Relaxed crystal structures

TaOsSi (Pnma), relaxed in r2SCAN:
{"group": "Pnma", "cell": {"a": 6.278, "b": 3.894, "c": 7.256}, "sites": [["Ta", "4c", 0.0193, 0.25, 0.6797], ["Os", "4c", 0.1562, 0.25, 0.0604], ["Si", "4c", 0.2759, 0.25, 0.3755]]}

TaOsSi (Pnma), relaxed in PBE:
{"group": "Pnma", "cell": {"a": 6.297, "b": 3.92, "c": 7.303}, "sites": [["Ta", "4c", 0.02, 0.25, 0.6791], ["Os", "4c", 0.1567, 0.25, 0.0596], ["Si", "4c", 0.2753, 0.25, 0.3747]]}

Re2Ir (Pnma), relaxed in r2SCAN:
{"group": "Pnma", "cell": {"a": 4.774, "b": 4.365, "c": 8.306}, "sites": [["Re", "4c", 0.1661, 0.25, 0.0042], ["Ir", "4c", 0.1637, 0.25, 0.3353], ["Re", "4c", 0.1701, 0.25, 0.6686]]}

WOsIr (Pnma), relaxed in r2SCAN:
{"group": "Pnma", "cell": {"a": 4.793, "b": 4.397, "c": 8.322}, "sites": [["Os", "4c", 0.163, 0.25, 0.0009], ["W", "4c", 0.1695, 0.25, 0.3385], ["Ir", "4c", 0.1658, 0.25, 0.6679]]}

ReOsIr (Pnma), relaxed in r2SCAN:
{"group": "Pnma", "cell": {"a": 4.768, "b": 4.339, "c": 8.247}, "sites": [["Ir", "4c", 0.1671, 0.25, 0.0014], ["Re", "4c", 0.167, 0.25, 0.3348], ["Os", "4c", 0.1612, 0.25, 0.6698]]}

ReOs2 (Pnma), relaxed in r2SCAN:
{"group": "Pnma", "cell": {"a": 4.763, "b": 4.34, "c": 8.251}, "sites": [["Os", "4c", 0.1658, 0.25, 0.0003], ["Re", "4c", 0.1681, 0.25, 0.3353], ["Os", "4c", 0.1655, 0.25, 0.6679]]}

ReOsIr (Pnma), relaxed in PBE:
{"group": "Pnma", "cell": {"a": 4.797, "b": 4.366, "c": 8.299}, "sites": [["Ir", "4c", 0.1672, 0.25, 0.0015], ["Re", "4c", 0.1669, 0.25, 0.3347], ["Os", "4c", 0.161, 0.25, 0.6699]]}

Os2Be (Pnma), relaxed in r2SCAN:
{"group": "Pnma", "cell": {"a": 5.146, "b": 3.901, "c": 7.229}, "sites": [["Os", "4c", 0.0244, 0.25, 0.2064], ["Os", "4c", 0.1684, 0.25, 0.5588], ["Be", "4c", 0.1999, 0.25, 0.8918]]}
